Relaxed structures: LaRh on amorphous HfO2

The learned potential PET-MAD made the oxide and the electrode by melting and quenching. DFT then relaxed the atoms toward forces of 0.1 eV/Å.

A periodic stack of oxide and electrode (Hf42La24O84Rh24), relaxed in r2SCAN:
174
Lattice="10.5 0 0 0 10.5 0 0 0 25.5946" pbc="T T T"
O 8.596 3.053 0.122
Hf 3.42 5.695 0.138
Hf 5.193 0.123 0.504
O 0.969 2.119 0.765
O 9.936 7.936 0.758
O 6.619 9.072 0.971
O 2.02 6.988 1.052
Hf 6.449 7.033 1.065
O 8.699 0.667 1.368
O 0.307 4.532 1.439
O 1.558 9.975 1.472
O 2.932 4.363 1.696
O 4.749 6.04 1.735
Hf 10.065 9.635 1.797
Hf 10.305 6.366 1.95
O 4.308 9.311 1.901
O 8.249 6.422 2.046
O 5.657 0.928 2.385
Hf 2.606 8.525 2.407
Hf 1.554 3.148 2.454
Hf 8.634 1.838 2.993
O 0.536 8.049 3.024
O 6.279 7.529 3.093
O 8.529 8.978 3.12
O 2.58 1.555 3.234
Hf 6.414 9.554 3.184
Hf 3.82 5.218 3.397
O 10.256 2.969 3.457
O 10.194 0.405 3.64
O 4.984 3.492 3.613
O 7.762 3.467 3.777
O 9.899 5.789 3.85
O 2.8 6.937 4.035
Hf 8.101 7.045 4.043
Hf 4.495 1.575 4.099
O 7.66 0.634 4.193
O 2.262 4.124 4.266
O 2.264 9.495 4.26
O 5.102 10.2 4.741
Hf 1.4 0.791 4.82
Hf 9.506 4.17 5.048
O 5.053 5.64 4.994
Hf 6.35 3.963 5.135
Hf 1.14 7.979 5.079
Hf 9.01 9.807 5.146
O 7.182 8.684 5.158
O 7.733 5.599 5.375
O 9.612 7.868 5.377
O 5.65 2.162 5.732
O 2.968 1.72 5.774
O 0.271 2.306 5.834
O 0.502 9.885 6.054
Hf 1.907 3.573 6.322
O 0.359 4.932 6.334
Hf 3.986 6.645 6.403
O 8.114 3.466 6.482
Hf 6.098 9.818 6.524
O 2.145 7.538 6.742
O 8.146 10.324 6.891
O 5.215 8.084 7.081
La 4.593 2.285 7.927
La 9.294 1.992 7.976
La 7.634 5.507 7.982
Rh 3.743 4.824 8.072
La 1.907 9.738 8.433
La 0.887 5.924 8.604
Rh 1.549 2.775 8.92
Rh 5.943 0.338 9.052
La 8.592 9.07 9.129
La 4.999 8.208 9.648
Rh 9.576 4.065 10.014
Rh 5.749 5.426 10.006
Rh 0.553 0.486 10.222
Rh 3.493 0.654 10.282
Rh 8.462 6.498 10.36
Rh 2.775 6.593 10.414
Rh 8.196 0.706 10.645
Rh 0.399 8.123 10.566
La 6.94 3.266 10.801
La 2.732 3.586 10.881
Rh 6.605 7.865 11.848
Rh 0.508 5.656 11.878
La 2.326 9.431 12.266
La 5.722 0.367 12.41
La 10.145 2.229 12.354
La 4.525 5.979 12.548
La 9.149 9.154 12.787
La 8.112 5.437 13.123
Rh 7.847 1.995 13.498
Rh 5.96 3.918 13.969
La 2.905 2.533 14.394
La 1.014 6.296 14.36
Rh 1.034 0.259 14.472
La 5.936 8.362 14.792
Rh 3.972 10.449 14.777
Rh 8.303 10.199 15.123
Rh 4.259 6.171 15.201
Rh 2.405 8.202 15.219
Rh 8.535 7.181 15.309
La 6.115 1.496 15.976
La 9.926 1.743 16.127
Rh 4.583 3.912 16.427
La 6.908 5.34 16.745
Rh 0.374 9.494 16.852
Rh 2.072 3.093 16.953
La 2.654 0.167 17.422
La 2.997 6.24 17.66
La 8.507 8.508 17.651
O 5.296 1.234 18.437
O 8.273 0.173 18.846
Hf 4.288 2.984 18.813
O 6.239 8.847 18.919
O 0.189 5.208 19.19
O 7.694 6.477 19.162
Hf 1.197 3.45 19.327
O 4.75 6.638 19.432
O 2.976 4.531 19.51
Hf 10.156 0.068 19.564
Hf 6.446 0.174 19.675
O 10.295 2.047 19.845
O 2.834 1.884 19.851
O 1.613 9.972 20.097
O 5.425 4.022 20.29
Hf 9.232 5.829 20.318
O 9.819 8.469 20.319
Hf 6.328 7.524 20.408
O 8.609 4.003 20.92
O 7.162 1.518 21.044
Hf 4.016 5.531 20.987
Hf 1.274 8.166 21.136
O 4.888 0.36 21.217
O 2.223 6.39 21.233
Hf 2.949 0.48 21.342
O 6.966 9.363 21.404
O 0.994 3.521 21.548
O 9.687 0.337 21.632
Hf 6.786 3.376 21.558
O 7.923 6.933 21.763
O 2.995 8.985 21.92
Hf 9.811 2.412 21.982
O 10.359 6.299 21.97
O 4.987 7.073 22.032
Hf 8.87 8.937 22.274
O 3.398 4.329 22.513
Hf 1.368 5.122 22.8
O 0.467 8.766 22.791
Hf 6.335 0.541 22.865
O 5.425 2.475 23.008
O 6.972 4.7 23.041
O 2.518 1.3 23.125
O 7.968 2.275 23.234
O 9.832 4.162 23.327
Hf 8.639 5.949 23.573
Hf 3.961 8.168 23.572
O 7.978 10.174 23.65
O 0.004 1.816 24.009
Hf 3.659 2.881 23.956
O 2.431 6.689 23.957
O 9.026 7.835 23.97
O 5.098 9.832 24.011
O 2.034 4.062 24.603
O 2.378 9.193 24.647
Hf 6.803 3.613 24.732
O 0.035 5.895 24.736
Hf 0.629 7.931 24.7
Hf 8.753 1.023 24.924
Hf 1.651 0.571 25.069
O 6.557 1.372 25.146
O 4.839 7.094 25.091
Hf 0.023 3.675 25.239
O 4.83 4.065 25.153
O 10.305 10.094 25.248
O 7.418 5.595 25.275
O 3.595 1.316 25.494

A periodic stack of oxide and electrode (Hf42La24O84Rh24), relaxed in r2SCAN:
174
Lattice="10.5 0 0 0 10.5 0 0 0 25.9234" pbc="T T T"
O 10.066 1.717 0.209
O 10.145 7.853 0.21
Hf 8.396 0.449 0.342
Hf 5.919 3.357 0.381
O 4.858 1.556 0.627
Hf 3.144 7.615 0.949
O 4.522 9.216 0.934
O 2.204 1.093 1.019
O 7.572 2.264 0.998
O 1.683 6.01 1.129
O 4.221 3.97 1.391
Hf 6.314 8.536 1.508
O 9.957 10.164 1.592
O 7.614 6.938 1.707
O 4.782 6.857 1.871
Hf 0.388 1.572 2.02
O 7.224 10.322 1.993
Hf 3.555 2.185 2.117
O 6.55 4.301 2.175
Hf 0.033 8.33 2.204
O 9.971 3.523 2.251
O 2.042 8.704 2.263
Hf 0.852 4.921 2.74
O 9.936 6.356 2.75
Hf 8.023 3.078 2.925
O 1.846 2.971 2.995
Hf 4.867 5.217 3.015
O 3.841 0.584 3.411
O 9.25 1.422 3.506
O 2.891 5.333 3.588
O 6.531 8.482 3.612
O 1.069 0.513 3.668
Hf 8.007 6.669 3.747
O 9.05 8.614 3.694
O 4.401 3.117 3.884
O 6.794 1.761 3.994
Hf 7.769 10.331 3.972
O 8.272 4.659 4.202
O 0.935 7.966 4.289
Hf 2.402 9.642 4.267
O 5.938 6.207 4.473
O 3.484 7.798 4.67
Hf 5.045 1.225 4.934
O 0.869 4.882 4.854
Hf 2.749 3.545 5.045
Hf 10.436 1.253 5.315
Hf 2.005 6.533 5.343
Hf 5.288 8.343 5.284
O 6.357 10.157 5.463
O 8.814 6.804 5.636
O 9.049 10.302 5.645
Hf 10.049 8.511 5.745
O 3.908 10.027 5.685
O 1.125 10.018 5.946
O 1.57 2.287 6.024
O 9.333 2.777 6.055
Hf 8.73 4.606 6.234
O 4.234 2.352 6.335
O 3.321 5.124 6.253
O 1 7.341 6.833
O 6.915 4.424 6.942
O 5.41 7.481 7.069
Hf 5.194 5.444 7.184
La 2.673 0.585 7.67
La 1.739 4.181 8.525
La 5.888 2.498 8.599
La 6.941 9.154 8.717
La 10.348 7.753 8.996
Rh 4.574 4.636 9.454
La 3.569 7.603 9.53
Rh 2.947 2.282 9.938
Rh 4.483 0.022 10.06
La 10.007 1.464 10.113
Rh 1.767 10.063 10.193
Rh 1.036 6.194 10.521
Rh 7.371 7.752 10.617
Rh 7.045 1.02 10.754
La 8.711 5.238 11.095
Rh 9.115 9.703 11.053
Rh 5.197 6.492 11.245
Rh 0.774 3.52 11.279
La 5.087 9.383 12.181
La 5.952 2.835 12.277
La 2.986 5.005 12.304
La 0.864 8.522 12.45
La 2.495 1.335 12.692
Rh 8.639 7.568 12.989
Rh 0.508 5.706 13.286
Rh 8.073 4.681 13.687
La 8.057 10.278 13.725
La 10.154 2.941 13.978
Rh 4.108 3.521 14.149
La 6.123 6.488 14.103
Rh 4.683 0.87 14.419
Rh 0.097 0.631 14.796
Rh 2.539 9.681 14.816
Rh 10.484 8.566 15.128
Rh 1.803 4.229 15.545
La 2.719 7.285 15.471
La 9.601 6.147 15.753
Rh 7.643 8.271 15.941
La 6.637 3.237 15.974
Rh 4.415 5.328 16.212
Rh 8.325 1.196 16.36
Rh 4.019 2.455 16.67
La 5.556 10.213 16.661
La 1.587 1.424 16.917
Rh 9.354 3.885 17.275
La 9.398 9.53 17.645
La 6.406 6.491 18.09
La 2.375 4.52 18.195
O 10.281 1.518 18.735
Hf 8.303 1.907 19.085
Hf 4.337 1.788 19.288
O 4.815 10.41 19.303
O 2.393 2.32 19.413
O 7.807 10.281 19.362
Hf 9.389 4.979 19.515
O 6.284 2.27 19.65
O 5.673 5.153 19.948
O 8.243 6.63 19.86
O 5.399 7.843 19.859
O 1.329 10.398 20.173
O 0.579 4.12 20.328
O 2.892 5.457 20.311
O 8.189 3.696 20.359
Hf 6.325 9.636 20.421
Hf 0.78 1.823 20.524
O 0.278 7.016 20.501
Hf 4.5 6.455 20.997
O 9.308 1.394 21.144
Hf 6.231 3.667 21.144
Hf 1.128 8.811 21.199
O 4.422 2.501 21.399
Hf 1.3 5.593 21.559
O 2.732 7.585 21.611
Hf 8.667 7.141 21.768
O 7.057 8.33 21.967
O 6.672 0.224 22.085
O 9.852 8.81 22.12
O 4.769 4.782 22.322
O 9.758 5.417 22.305
O 1.538 2.28 22.43
O 7.213 5.649 22.692
Hf 8.28 1.237 22.836
O 7.237 2.965 22.868
O 4.882 7.284 22.891
Hf 3.441 3.108 23.036
O 1.668 9.499 23.027
O 2.241 4.786 23.178
O 9.638 2.708 23.64
Hf 8.618 4.409 23.631
Hf 3.124 8.097 23.622
O 1.133 7.039 23.659
O 8.655 7.748 23.937
Hf 6.598 9.034 23.869
Hf 5.56 5.651 24.014
O 4.619 9.57 24.118
O 9.879 0.147 24.216
Hf 0.006 8.731 24.176
O 2.972 1.507 24.303
Hf 0.794 1.868 24.427
O 7.287 0.435 24.534
O 4.8 3.78 24.618
Hf 1.369 5.451 25.042
O 9.762 5.377 25.098
O 3.393 6.562 25.054
O 6.265 7.283 25.106
O 7.174 4.839 25.236
O 1.421 3.525 25.32
O 2.316 8.985 25.434
Hf 3.631 0.157 25.605
Hf 8.329 6.807 25.729
O 7.666 8.966 25.912

A periodic stack of oxide and electrode (Hf42La24O84Rh24), relaxed in r2SCAN:
174
Lattice="10.5 0 0 0 10.5 0 0 0 25.286" pbc="T T T"
O 1.11 0.685 0.045
Hf 2.714 10 0.126
O 6.313 0.685 0.287
Hf 1.051 4.248 0.373
Hf 6.246 9.26 0.844
O 7.006 4.96 0.868
O 4.462 5.699 1.005
O 9.747 5.761 1.018
O 1.902 6.008 1.195
O 8.133 2.203 1.264
Hf 10.078 0.979 1.415
O 10.322 3.124 1.402
O 7.423 7.569 1.401
O 4.975 2.772 1.613
O 2.038 8.805 1.578
O 3.78 0.185 1.72
O 9.935 9.108 1.741
O 2.42 3.628 1.822
Hf 0.455 7.401 1.886
Hf 8.584 4.089 2.179
Hf 5.939 6.41 2.163
O 5 8.229 2.153
Hf 6.417 1.532 2.356
O 1.271 1.083 2.589
O 7.153 10.059 2.562
Hf 3.175 1.909 2.931
Hf 2.902 5.265 3.074
Hf 3.379 9.076 3.104
O 9.421 0.663 3.412
O 7.326 5.534 3.381
O 7.112 3.087 3.461
O 9.885 7.12 3.549
O 2.183 7.319 3.452
Hf 8.86 9.185 3.463
O 5.027 1.169 3.79
O 9.711 4.467 3.76
O 4.71 5.987 3.753
O 3.986 3.607 4.04
O 2.815 0.11 4.339
O 0.332 9.217 4.513
Hf 0.644 0.76 4.596
O 1.754 2.521 4.683
Hf 5.908 4.384 4.726
O 1.746 5.121 4.684
O 4.638 8.752 4.725
Hf 8.473 6.141 4.951
O 7.998 8.147 4.97
Hf 1.038 7.338 5.25
Hf 0.078 3.961 5.539
Hf 4.808 0.139 5.57
O 9.871 2.022 5.805
O 6.54 6.069 5.802
O 6.766 0.592 5.875
O 8.424 4.231 5.922
Hf 3.155 3.419 6.013
Hf 4.654 7.198 6.038
O 10.216 6.042 6.122
O 6.004 3.204 6.282
O 4.272 5.083 6.306
O 2.667 7.374 6.325
Hf 7.801 2.286 6.494
O 3.809 1.596 6.567
Rh 0.021 9.385 6.726
O 1.501 3.651 7.093
La 7.742 9.231 7.186
Rh 5.297 8.621 8.079
La 6.091 5.016 8.243
La 0.091 1.186 8.275
La 2.422 8.502 8.566
La 4.877 1.159 8.782
La 9.928 6.332 8.781
Rh 7.571 2.032 9.076
Rh 9.201 4.085 9.216
Rh 10.272 8.983 9.39
La 2.044 3.682 9.561
Rh 7.259 7.461 9.713
Rh 5.081 3.408 10.167
Rh 3.426 5.776 10.211
Rh 1.657 0.765 10.382
La 7.729 9.841 10.836
La 4.612 7.836 11.362
La 9.507 2.461 11.605
Rh 6.455 1.687 11.71
La 7.352 5.394 11.686
Rh 9.383 7.497 11.704
La 3.845 0.904 12.2
La 1.065 5.972 12.176
Rh 1.485 2.749 12.428
La 0.666 9.786 12.665
La 4.152 4.227 12.945
Rh 5.903 9.81 13.384
Rh 8.463 0.627 13.514
Rh 7.311 3.214 13.656
Rh 5.514 7.069 13.694
Rh 9.287 5.36 13.926
La 8.101 8.165 14.224
Rh 3.365 8.949 14.339
Rh 0.847 7.506 14.562
Rh 1.271 4.464 14.662
Rh 3.24 6.245 14.672
Rh 2.794 2.063 14.769
La 5.799 1.135 15.195
La 9.996 2.596 15.162
La 6.878 4.979 15.397
Rh 9.932 9.843 15.516
La 2.105 10.209 16.249
La 4.957 7.884 16.469
La 3.059 3.864 16.699
La 10.122 6.397 16.732
Rh 7.362 6.882 17.4
La 8.558 9.907 17.645
O 4.487 4.351 18.699
O 1.312 6.709 18.688
O 1.177 10.248 18.721
O 4.292 7.784 18.825
O 1.7 3.162 18.879
Hf 7.965 4.17 19.037
O 9.849 4.732 18.955
O 6.675 2.507 19.172
O 6.915 5.859 19.344
O 9.229 1.276 19.405
Hf 0.684 1.503 19.5
Hf 1.011 8.414 19.623
O 9.51 8.503 19.573
O 4.207 0.911 19.727
Hf 1.197 4.931 19.666
Hf 4.769 6.026 19.839
O 6.852 9.997 19.884
Hf 4.852 2.805 20.005
Hf 4.784 9.493 19.98
Hf 7.773 7.653 20.239
O 2.722 9.107 20.644
Hf 7.616 1.271 20.693
O 2.992 5.46 20.731
O 5.7 7.586 20.928
O 8.205 3.363 21.042
O 5.56 4.605 21.225
O 0.874 1.615 21.389
O 8.582 6.125 21.387
O 0.757 7.558 21.54
O 5.905 1.925 21.618
O 3.396 2.79 21.65
O 0.722 4.614 21.597
O 7.71 8.568 22.041
O 4.981 9.853 22.113
Hf 7.285 4.613 22.335
Hf 2.628 4.439 22.536
Hf 2.1 8.77 22.525
Hf 4.3 1.28 22.642
O 8.048 0.683 22.652
Hf 10.232 6.084 22.656
O 0.261 9.903 22.84
O 3.682 7.37 22.872
Hf 5.73 8.129 22.947
O 2.692 0.145 23.339
Hf 0.74 1.433 23.377
Hf 8.919 9.393 23.439
O 6.533 6.241 23.569
O 8.908 5.026 23.735
O 6.769 3.385 23.945
O 1.464 5.719 23.904
O 1.721 3.16 24.006
O 3.933 4.929 23.999
O 9.579 7.527 24.023
O 9.673 2.339 24.111
O 4.43 2.203 24.303
O 7.151 8.592 24.438
Hf 7.831 1.688 24.451
O 1.918 8.295 24.51
Hf 3.244 6.749 24.811
O 4.56 8.639 24.907
Hf 8.07 6.491 24.973
O 8.93 0.034 25.127
Hf 5.198 3.85 25.217

A periodic stack of oxide and electrode (Hf42La24O84Rh24), relaxed in r2SCAN:
174
Lattice="10.5 0 0 0 10.5 0 0 0 26.0379" pbc="T T T"
O 9.664 0.614 0.017
O 4.953 0.58 0.142
O 9.179 8.644 0.114
Hf 3.418 2.038 0.21
Hf 3.501 7.517 0.369
O 1.475 1.497 0.648
Hf 7.526 7.426 0.617
O 9.095 3.14 0.916
O 9.373 6.307 0.98
O 7.355 10.441 1.089
O 4.32 5.803 1.163
O 1.825 6.641 1.196
O 5.572 8.034 1.309
O 3.292 9.231 1.337
O 5.779 3.121 1.391
O 3.048 3.454 1.618
O 6.957 5.575 1.571
Hf 7.541 2.003 1.71
O 0.804 9.658 1.718
Hf 5.31 10.068 1.815
Hf 9.319 9.698 2.014
O 3.69 1.12 2.23
Hf 9.114 4.807 2.244
Hf 2.609 5.173 2.419
O 8.015 8.175 2.492
O 8.915 0.917 2.931
O 0.504 4.366 2.927
Hf 5.47 5.841 3.046
Hf 2.331 10.274 2.963
O 6.136 1.163 3.081
O 7.944 3.365 3.096
Hf 4.483 2.891 3.229
O 4.596 9.663 3.714
O 1.292 1.183 3.943
O 3.533 6.472 3.89
O 8.475 5.711 4.041
O 9.789 9.161 4.026
O 2.787 3.932 4.26
O 5.814 4.265 4.282
Hf 0.878 3.03 4.421
O 6.022 7.301 4.549
Hf 8.039 7.776 4.457
O 2.261 8.944 4.493
Hf 8.926 0.61 4.97
O 4.325 1.867 4.988
Hf 7.663 3.73 5.043
O 7.422 9.702 5.035
Hf 5.662 0.482 5.07
O 9.528 2.629 5.051
Hf 4.202 8.184 5.141
O 0.996 6.598 5.399
O 7.211 1.804 5.661
Hf 2.572 5.46 5.674
Hf 0.621 8.652 5.682
O 1.003 4.141 6.205
O 9.192 7.536 6.156
O 10.131 10.376 6.337
O 4.876 9.619 6.38
O 3.747 6.815 6.566
O 8.291 4.622 6.705
Hf 10.049 5.671 6.73
O 1.748 9.024 7.237
La 7.518 8.111 8.2
La 7.688 3.011 8.675
La 0.212 10.223 8.683
La 2.863 7.574 8.754
La 4.703 0.649 8.924
Rh 0.166 6.503 8.921
La 1.573 3.953 9.275
Rh 7.741 10.175 9.393
Rh 9.206 4.569 10.025
Rh 9.743 1.74 10.097
Rh 4.736 2.606 10.254
Rh 8.619 7.302 10.425
Rh 2.462 9.369 10.978
Rh 7.135 1.385 11.321
La 6.595 5.334 11.43
La 1.873 1.347 11.479
Rh 2.987 4.257 11.528
Rh 3.539 6.795 11.512
La 5.673 8.787 11.497
La 0.266 6.075 12.13
La 9.631 9.573 12.052
Rh 4.68 0.576 12.154
La 8.748 2.76 12.699
Rh 7.612 7.69 13.108
Rh 1.568 8.011 13.18
La 5.033 2.968 13.503
Rh 7.316 5.1 14.038
Rh 0.198 0.441 14.061
La 4.204 6.545 14.128
La 1.57 3.625 14.337
La 6.867 10.328 14.431
La 2.826 10.178 14.475
Rh 9.815 4.781 15.019
Rh 6.949 2.589 15.448
La 9.583 7.612 15.354
Rh 1.452 6.552 15.62
Rh 6.791 7.427 15.664
Rh 3.844 3.708 15.919
Rh 4.703 9.149 16
La 9.523 2.117 16.329
Rh 1.641 1.522 16.445
Rh 4.219 6.382 16.712
La 6.588 4.813 17.15
La 4.815 1.38 17.368
La 2.401 8.54 17.714
La 2.022 4.43 17.893
La 6.277 8.172 18.276
O 9.124 1.584 18.595
Rh 2.626 1.298 18.816
O 0.428 9.165 19.164
Hf 0.209 0.615 19.512
O 7.846 4.274 19.464
O 1.917 6.649 19.497
O 5.902 2.232 19.624
O 4.001 8.328 19.606
O 3.741 4.414 19.682
O 5.992 6.316 19.943
Hf 7.911 2.372 20.003
O 8.637 7.804 20.209
O 6.328 9.698 20.187
Hf 3.901 6.322 20.287
Hf 0.281 7.505 20.33
Hf 4.214 2.748 20.632
O 8.944 0.216 20.721
O 3.548 0.777 20.759
O 10.01 5.641 20.779
Hf 7.84 5.848 20.783
O 9.931 2.755 20.986
Hf 4.51 9.526 21.101
Hf 0.83 4.168 21.223
O 0.874 0.648 21.493
Hf 7.76 9.2 21.494
O 7.534 1.919 21.998
O 2.525 5.627 22.019
O 0.993 8.035 22.024
O 2.414 2.987 22.06
O 4.352 7.389 22.06
O 4.918 3.802 22.269
O 7.334 7.281 22.288
O 7.716 4.642 22.395
Hf 9.632 1.256 22.471
O 5.915 9.366 22.695
O 3.154 9.588 22.706
Hf 2.385 1.005 22.811
O 4.566 1.343 23.044
Hf 2.518 7.559 23.167
O 8.767 9.987 23.188
Hf 6.261 2.653 23.358
Hf 3.237 4.37 23.642
Hf 5.913 7.287 23.664
O 9.416 2.766 23.889
O 0.614 0.858 23.997
O 9.686 6.593 24.034
Hf 8.758 4.828 24.075
O 4.839 5.653 24.314
Hf 4.896 10.271 24.3
O 6.709 0.935 24.442
O 2.297 6.037 24.603
O 4.205 8.241 24.622
O 2.115 3.033 24.74
O 2.911 0.388 24.858
O 7.17 3.649 24.891
O 4.585 3.264 24.996
O 1.539 8.351 25.04
O 6.731 8.674 25.043
O 7.177 6.146 25.051
Hf 8.115 10.163 25.07
O 0.018 4.611 25.399
Hf 0.129 2.62 25.52
Hf 0.373 6.601 25.588
Hf 1.113 10.224 25.727
Hf 5.796 4.671 25.949

A periodic stack of oxide and electrode (Hf42La24O84Rh24), relaxed in r2SCAN:
174
Lattice="10.5 0 0 0 10.5 0 0 0 25.8441" pbc="T T T"
Hf 4.928 0.162 0.016
Hf 6.354 4.739 0.243
Hf 7.962 1.701 0.537
O 8.258 5.815 0.509
Hf 1.612 1.97 0.576
Hf 0.213 9.287 0.629
O 9.8 2.708 1.091
O 9.158 0.138 1.177
O 1.351 0.21 1.52
O 6.588 0.367 1.539
O 6.514 2.965 1.456
O 9.362 8.072 1.471
O 7.025 7.957 1.564
O 2.826 5.864 1.708
O 4.086 10.028 1.698
O 10.391 5.191 1.936
O 1.452 8.242 1.857
O 6.184 5.473 2.067
O 1.613 2.927 2.34
Hf 8.037 9.5 2.395
Hf 8.35 6.373 2.565
Hf 1.316 6.38 2.876
Hf 2.406 9.623 3.048
O 8.316 4.402 3.078
Hf 5.192 0.327 3.271
Hf 10.187 3.519 3.335
Hf 6.352 3.837 3.253
O 3.352 1.205 3.587
O 10 6.975 3.794
O 6.53 9.466 3.758
O 6.17 1.883 4.083
O 8.895 1.957 4.142
Hf 2.717 3.02 4.056
O 4.476 4.061 4.084
O 1.504 4.772 4.132
O 7.367 6.841 4.349
O 2.134 7.704 4.286
O 4.057 9.404 4.313
O 9.023 9.493 4.272
O 1.041 10.026 4.411
O 0.891 2.381 4.836
Hf 10.155 0.832 5.243
O 9.758 4.504 5.189
O 6.858 4.194 5.327
Hf 0.154 8.21 5.295
Hf 7.316 8.683 5.413
Hf 3.681 7.948 5.695
Hf 7.422 2.098 5.873
Hf 8.311 5.614 5.968
O 2.927 3.553 6.197
Hf 4.893 4.234 6.169
O 7.257 0.104 6.276
Hf 0.945 4.516 6.35
O 8.83 7.638 6.304
O 4.238 6.119 6.38
O 0.971 6.566 6.384
O 5.589 8.435 6.456
O 10.414 9.72 6.684
O 5.725 2.478 7.002
O 2.773 8.919 7.069
Rh 9.537 2.42 7.5
La 5.067 0.121 7.729
La 1.592 0.533 8.04
Rh 8.955 5.051 8.348
La 8.75 10.343 8.421
La 5.568 6.838 8.477
La 1.25 7.4 8.662
La 3.336 3.717 9.034
Rh 0.813 4.152 8.988
La 7.154 3.426 9.314
Rh 5.899 10.373 10.029
Rh 3.164 0.455 10.117
Rh 4.17 8.225 10.254
Rh 10.478 9.847 10.468
Rh 2.397 6.086 10.574
La 8.599 6.988 10.649
Rh 5.059 2.485 10.733
Rh 5.014 5.427 10.834
La 0.804 2.056 11.263
Rh 10.348 5.314 11.285
La 7.841 0.71 11.945
La 1.944 8.755 12.099
Rh 8.923 3.276 12.224
La 5.463 7.903 12.622
Rh 8.982 8.909 12.678
La 2.911 4.739 12.873
La 4.38 1.117 12.998
La 6.64 4.542 13.206
Rh 0.374 0.259 13.425
La 10.316 6.516 13.806
Rh 7.574 7.063 13.911
Rh 2.238 2.158 14.329
Rh 7.259 1.974 14.428
La 10.098 2.932 14.747
Rh 2.321 7.189 14.778
Rh 4.333 9.057 14.844
Rh 4.645 3.743 15.121
La 8.377 9.867 15.23
La 1.971 9.96 15.643
Rh 1.835 4.685 15.655
Rh 4.98 1.12 15.8
Rh 8.392 6.039 16.224
Rh 6.523 7.951 16.18
La 4.407 6.372 16.457
La 6.92 3.328 16.869
La 2.893 2.858 17.147
La 10.336 6.22 17.501
La 5.333 10.171 17.697
O 6.763 5.202 18.528
Hf 7.081 7.238 18.744
O 8.862 8.095 19.109
O 8.039 2.527 19.232
O 5.172 7.915 19.273
O 9.778 4.657 19.526
O 10.307 0.161 19.584
O 2.521 2.446 19.598
O 6.724 0.246 19.724
Hf 1.836 0.55 19.655
O 3.948 0.12 19.906
O 0.612 6.905 19.884
O 1.961 9.056 19.937
Hf 7.894 4.37 19.979
Hf 8.538 0.902 20.309
O 5.266 2.904 20.434
Hf 10.339 8.683 20.382
Hf 3.936 8.712 20.565
Hf 0.805 5.149 20.702
O 2.913 5.287 20.651
O 7.407 6.333 20.754
Hf 5.432 0.98 21.109
Hf 3.449 3.338 21.133
O 8.749 9.658 21.529
O 1.349 3.404 21.689
O 1.585 0.626 21.856
O 9.379 1.884 21.89
O 7.978 4.2 21.962
O 5.185 9.551 21.991
O 7.058 1.15 22.295
O 5.047 6.618 22.255
O 3.059 8.241 22.374
O 0.447 8.645 22.378
O 4.063 1.845 22.513
O 1.005 6.019 22.53
Hf 3.094 6.127 22.573
Hf 7.002 5.954 22.672
Hf 0.522 2.142 22.909
O 3.411 4.259 23.143
O 7.061 8.035 23.119
Hf 7.87 9.901 23.284
Hf 7.918 2.78 23.414
Hf 1.952 9.793 23.383
O 6.173 4.032 23.652
Hf 4.986 8.206 23.678
O 8.722 6.248 23.846
Hf 10.462 7.252 23.796
O 9.881 3.455 23.919
Hf 4.529 2.889 24.239
O 3.776 9.749 24.433
O 1.118 0.928 24.514
O 8.491 1.02 24.49
O 3.443 6.806 24.474
O 9.123 8.825 24.635
O 1.177 8.649 24.836
O 6.103 6.503 24.862
O 6.03 1.678 24.952
O 6.296 9.338 24.98
O 0.626 6.118 25.319
O 7.957 3.561 25.361
O 1.473 3.766 25.507
Hf 7.651 7.63 25.497
O 3.518 1.728 25.725
O 4.381 4.321 25.72
Hf 2.649 5.438 25.732
Hf 9.877 4.469 25.764
